Relaxed point defects in TlAt (Fm-3m)

Each is one defect in a periodic cell, named by the atoms that it adds and removes. Nearby atoms may have rearranged, and its site needn't be the most stable one. Unless it was free, the lattice is the bulk crystal's, which may come from another functional.

One interstitial H atom (At27HTl27, charge +1), loosely relaxed in r2SCAN:
55
Lattice="10.7418 0 -10.7418 0 10.7418 -10.7418 10.7418 10.7418 0" pbc="T T T"
H 10.751 12.479 -19.693
At 10.756 11.105 -18.268
At 14.316 14.365 -17.876
Tl 17.9 14.369 -17.895
At 17.957 17.943 -17.926
Tl 14.384 17.952 -17.889
At 10.758 7.129 -14.355
At 7.206 10.748 -14.368
Tl 10.762 10.705 -14.378
Tl 10.76 17.871 -14.352
Tl 14.347 7.178 -14.312
Tl 3.636 10.751 -14.322
At 14.324 10.759 -14.339
Tl 14.364 14.338 -14.285
At 17.946 14.32 -14.31
At 14.318 17.92 -14.309
Tl 17.91 17.907 -14.342
At 10.754 14.269 -14.19
Tl 10.762 21.019 -11.108
At 10.76 10.52 -10.887
Tl 10.755 7.049 -10.778
At 7.199 7.109 -10.759
Tl 7.137 10.687 -10.795
Tl 14.373 10.693 -10.76
At 17.958 10.703 -10.778
At 10.756 17.631 -10.763
Tl 3.616 7.123 -10.733
At 14.309 7.109 -10.725
At 3.549 10.702 -10.747
Tl 10.757 14.118 -10.67
Tl 3.69 14.284 -10.713
At 7.175 14.272 -10.736
At 14.31 14.272 -10.697
Tl 17.812 14.275 -10.742
At 10.746 3.15 -10.453
Tl 10.763 10.852 -7.291
At 7.235 3.603 -7.171
Tl 0.025 7.192 -7.204
At 3.584 7.211 -7.154
Tl 7.159 7.192 -7.18
At 10.772 7.351 -7.216
Tl 3.692 10.778 -7.174
At 7.201 10.782 -7.207
At 14.32 10.796 -7.173
Tl 17.827 10.765 -7.205
Tl 3.651 3.632 -7.117
At 10.774 14.444 -7.063
Tl 10.779 3.948 -6.832
At 10.768 10.731 -3.77
Tl 7.142 3.589 -3.579
At 7.198 7.168 -3.596
Tl 7.152 10.74 -3.616
Tl 10.758 14.287 -3.586
At 3.566 3.588 -3.536
Tl 7.141 7.122 -0.024

One interstitial H atom (At27HTl27, charge -1), relaxed in r2SCAN:
55
Lattice="10.7418 0 -10.7418 0 10.7418 -10.7418 10.7418 10.7418 0" pbc="T T T"
At 14.113 14.065 -18.113
At 18.127 18.139 -18.128
At 10.747 10.743 -17.903
Tl 17.55 14.695 -17.553
Tl 14.687 17.511 -17.543
H 16.115 16.121 -16.114
Tl 14.683 14.7 -14.681
Tl 17.535 17.51 -14.69
At 10.67 7.161 -14.325
Tl 14.249 7.227 -14.252
At 7.149 10.663 -14.336
Tl 10.737 10.743 -14.329
At 14.323 10.811 -14.323
Tl 7.223 14.244 -14.26
At 10.805 14.326 -14.323
At 18.116 14.064 -14.118
At 14.096 18.139 -14.106
At 7.158 7.16 -10.813
At 14.326 14.326 -10.804
Tl 10.743 0.007 -10.742
At 10.744 3.593 -10.74
Tl 10.741 7.166 -10.742
At 14.326 7.161 -10.672
At 3.582 10.745 -10.737
Tl 7.156 10.741 -10.747
Tl 14.331 10.742 -10.738
At 17.906 10.744 -10.747
At 10.744 10.756 -10.74
At 7.161 14.326 -10.677
Tl 10.744 14.344 -10.742
At 10.741 17.922 -10.741
Tl 7.143 3.601 -10.633
Tl 3.602 7.144 -10.621
Tl 7.23 7.225 -7.233
At 10.81 7.16 -7.158
Tl 10.746 10.741 -7.152
At 7.161 10.812 -7.161
Tl 14.258 14.238 -7.223
At 10.676 14.325 -7.158
Tl 7.148 0.128 -7.148
Tl 10.631 3.602 -7.141
At 7.099 3.651 -7.1
Tl 0.124 7.142 -7.139
At 3.65 7.069 -7.091
Tl 3.607 10.592 -7.136
At 14.334 10.657 -7.15
At 7.087 7.075 -3.652
Tl 3.595 0.128 -3.594
Tl 0.113 3.603 -3.597
At 3.644 3.653 -3.643
Tl 10.614 7.141 -3.603
Tl 7.135 10.593 -3.608
At 10.737 10.745 -3.578
Tl 3.601 3.602 -0.111
Tl 7.139 7.143 -0.127

One interstitial H atom (At27HTl27, atomic moments summing to 0.6 μB), relaxed in r2SCAN:
55
Lattice="10.7418 0 -10.7418 0 10.7418 -10.7418 10.7418 10.7418 0" pbc="T T T"
Tl 10.744 10.726 -21.443
H 10.751 12.522 -19.705
Tl 10.778 14.267 -17.984
Tl 14.366 10.785 -17.9
At 14.35 14.36 -17.892
At 17.917 17.922 -17.928
At 10.766 10.649 -17.799
At 7.175 10.732 -14.359
At 10.755 7.138 -14.343
At 14.359 10.758 -14.321
Tl 7.194 14.311 -14.329
At 10.753 14.294 -14.345
Tl 14.319 14.335 -14.303
At 17.907 14.302 -14.338
Tl 10.759 17.878 -14.345
At 14.332 17.914 -14.312
Tl 17.907 17.884 -14.35
Tl 10.76 10.728 -14.231
At 10.749 3.603 -10.889
At 7.166 7.104 -10.762
Tl 10.755 7.144 -10.76
Tl 7.152 10.68 -10.781
At 17.913 10.694 -10.77
Tl 10.754 14.223 -10.768
At 7.171 14.266 -10.754
Tl 17.89 14.265 -10.755
Tl 7.199 17.838 -10.759
At 10.757 17.819 -10.758
At 14.346 7.121 -10.73
At 3.58 10.71 -10.734
At 10.747 10.664 -10.726
Tl 14.338 10.703 -10.745
Tl 3.613 14.284 -10.723
At 14.332 14.282 -10.724
Tl 14.314 17.859 -10.729
At 7.2 3.594 -7.186
At 3.619 7.203 -7.156
Tl 7.209 7.192 -7.188
At 10.767 7.188 -7.19
Tl 14.33 7.206 -7.153
At 7.189 10.764 -7.198
Tl 10.765 10.785 -7.179
At 14.349 10.783 -7.163
Tl 17.905 10.763 -7.199
Tl 7.181 14.345 -7.173
At 10.775 14.339 -7.218
Tl 10.771 17.862 -7.186
Tl 3.632 3.628 -7.141
Tl 10.754 14.292 -3.713
Tl 3.584 0.007 -3.588
At 3.6 3.584 -3.562
Tl 3.607 7.173 -3.572
At 7.185 7.152 -3.603
Tl 7.203 10.729 -3.624
At 10.767 10.723 -3.6
